Relaxed structures: Mo(110) on LiTaO3(10−10) (lithium niobate structure)

The metal film is strained to fit the substrate, and the learned potential PET-MAD placed it. DFT then relaxed the substrate's upper half and the film's two nearest planes, with the rest of the film rigid.

The substrate's slab alone (12 Li, 36 O and 12 Ta atoms), relaxed in r2SCAN+rVV10:
60
Lattice="-1.7823 4.7951 0 -12.9007 -4.7951 0 0 0 28.5055" pbc="T T F"
O -6.363 -1.895 5.5
O -14.288 -0.325 5.5
Li -4.537 -1.643 6.149
Li -12.741 0.679 6.149
O -10.917 -2.257 6.429
O -5.072 1.772 6.429
O -9.426 0.166 6.499
O -2.361 0.91 6.499
Ta -0.813 -0.091 6.781
Ta -8.908 1.935 6.781
Ta -10.369 -1.19 7.727
Ta -3.961 1.321 7.727
O -8.408 -1.944 7.792
O -2.968 3.173 7.793
O -12.737 -3.861 8.012
O -4.291 -0.567 7.999
O -11.852 0.025 8
O -7.499 1.798 8.011
Li -7.583 -0.162 8.21
Li -1.18 2.362 8.211
O -10.741 -2.365 9.244
O -5.011 1.967 9.244
O -9.138 0.026 9.415
O -2.234 1.204 9.415
Ta -11.43 -4.249 9.463
Li -8.635 -3.21 9.463
Ta -4.98 -1.851 9.463
Li -2.185 -0.812 9.463
O -13.529 -1.327 9.662
O -6.443 -0.639 9.662
Li -11.622 -1.555 10.655
Li -5.149 0.78 10.655
O -12.708 -3.587 10.75
O -3.984 -0.785 10.822
O -11.762 0.39 10.821
O -7.298 1.608 10.75
Ta -8.058 -0.265 10.88
Ta -1.607 2.13 10.881
O -8.451 -2.15 11.055
O -3.135 3.3 11.056
O -13.643 -1.358 12.331
O -6.548 -0.691 12.329
O -9.202 0.368 12.345
O -2.059 0.903 12.345
O -10.868 -2.361 12.425
O -5.106 1.884 12.426
Ta -9.126 -3.368 12.497
Ta -4.442 3.783 12.498
Li -0.185 0.141 13.163
Li -8.286 2.17 13.154
Ta -12.224 -1.639 13.453
Ta -5.658 0.45 13.452
O -8.375 -2.288 13.756
O -3.168 3.453 13.758
O -4.079 -0.514 13.857
O -11.659 0.12 13.856
Li -8.435 -0.427 14.063
Li -2.002 2.005 14.062
O -12.966 -2.924 14.505
O -7.058 0.931 14.505

The substrate's slab alone (12 Li, 36 O and 12 Ta atoms), relaxed in r2SCAN+rVV10:
60
Lattice="-1.7823 4.7951 0 -12.9007 -4.7951 0 0 0 28.5055" pbc="T T F"
O -6.363 -1.895 5.5
O -14.288 -0.325 5.5
Li -4.537 -1.643 6.149
Li -12.741 0.679 6.149
O -10.917 -2.257 6.429
O -5.072 1.772 6.429
O -9.426 0.166 6.499
O -2.361 0.91 6.499
Ta -0.813 -0.091 6.781
Ta -8.908 1.935 6.781
Ta -10.369 -1.19 7.727
Ta -3.961 1.321 7.727
O -8.408 -1.944 7.792
O -2.968 3.173 7.793
O -12.737 -3.861 8.012
O -4.291 -0.567 7.999
O -11.852 0.025 8
O -7.499 1.798 8.011
Li -7.583 -0.162 8.21
Li -1.18 2.362 8.211
O -10.741 -2.365 9.244
O -5.011 1.967 9.244
O -9.138 0.026 9.415
O -2.234 1.204 9.415
Ta -11.43 -4.249 9.463
Li -8.635 -3.21 9.463
Ta -4.98 -1.851 9.463
Li -2.185 -0.812 9.463
O -13.529 -1.327 9.662
O -6.443 -0.639 9.662
Li -11.674 -1.57 10.706
Li -5.192 0.761 10.702
O -12.727 -3.632 10.765
O -3.986 -0.806 10.825
O -11.777 0.403 10.825
O -7.34 1.631 10.765
Ta -8.08 -0.275 10.891
Ta -1.63 2.123 10.891
O -8.395 -2.165 11.079
O -3.101 3.35 11.079
O -13.569 -1.419 12.306
O -6.535 -0.599 12.304
Li -0.165 -0.029 12.294
O -9.207 0.374 12.329
O -2.063 0.898 12.33
Li -8.379 2.31 12.291
Ta -9.159 -3.37 12.561
O -10.933 -2.486 12.559
O -5.217 1.925 12.55
Ta -4.467 3.762 12.56
Ta -12.238 -1.608 13.565
Ta -5.648 0.413 13.561
O -8.403 -2.233 13.729
O -3.15 3.402 13.729
O -4.016 -0.463 13.916
O -11.563 0.116 13.915
Li -8.424 -0.396 14.187
Li -1.97 1.998 14.19
O -13.037 -2.607 14.806
O -6.907 0.662 14.798

The strained film alone (44 Mo atoms), relaxed in r2SCAN+rVV10:
44
Lattice="-1.7823 4.7951 0 -12.9007 -4.7951 0 0 0 28.5055" pbc="T T F"
Mo -12.776 -3.429 16.971
Mo -10.593 -2.122 16.971
Mo -4.243 -1.25 16.971
Mo -8.409 -0.814 16.971
Mo -12.576 -0.378 16.971
Mo -2.059 0.058 16.971
Mo -6.226 0.494 16.971
Mo -10.392 0.93 16.971
Mo -4.042 1.802 16.971
Mo -8.209 2.238 16.971
Mo -1.859 3.109 16.971
Mo -10.693 -3.64 19.225
Mo -8.509 -2.333 19.225
Mo -12.676 -1.897 19.225
Mo -6.326 -1.025 19.225
Mo -10.492 -0.589 19.225
Mo -4.142 0.283 19.225
Mo -8.309 0.719 19.225
Mo -1.959 1.591 19.225
Mo -6.125 2.027 19.225
Mo -3.942 3.335 19.225
Mo -1.758 4.642 19.225
Mo -12.776 -3.423 21.541
Mo -10.593 -2.115 21.541
Mo -4.243 -1.243 21.541
Mo -8.409 -0.807 21.541
Mo -12.575 -0.371 21.541
Mo -2.059 0.065 21.541
Mo -6.225 0.501 21.541
Mo -10.392 0.937 21.541
Mo -4.042 1.808 21.541
Mo -8.208 2.244 21.541
Mo -1.858 3.116 21.541
Mo -10.693 -3.641 23.764
Mo -8.509 -2.333 23.764
Mo -12.676 -1.897 23.764
Mo -6.326 -1.025 23.764
Mo -10.492 -0.589 23.764
Mo -4.142 0.283 23.764
Mo -8.309 0.719 23.764
Mo -1.959 1.591 23.764
Mo -6.125 2.026 23.764
Mo -3.942 3.334 23.764
Mo -1.758 4.642 23.764
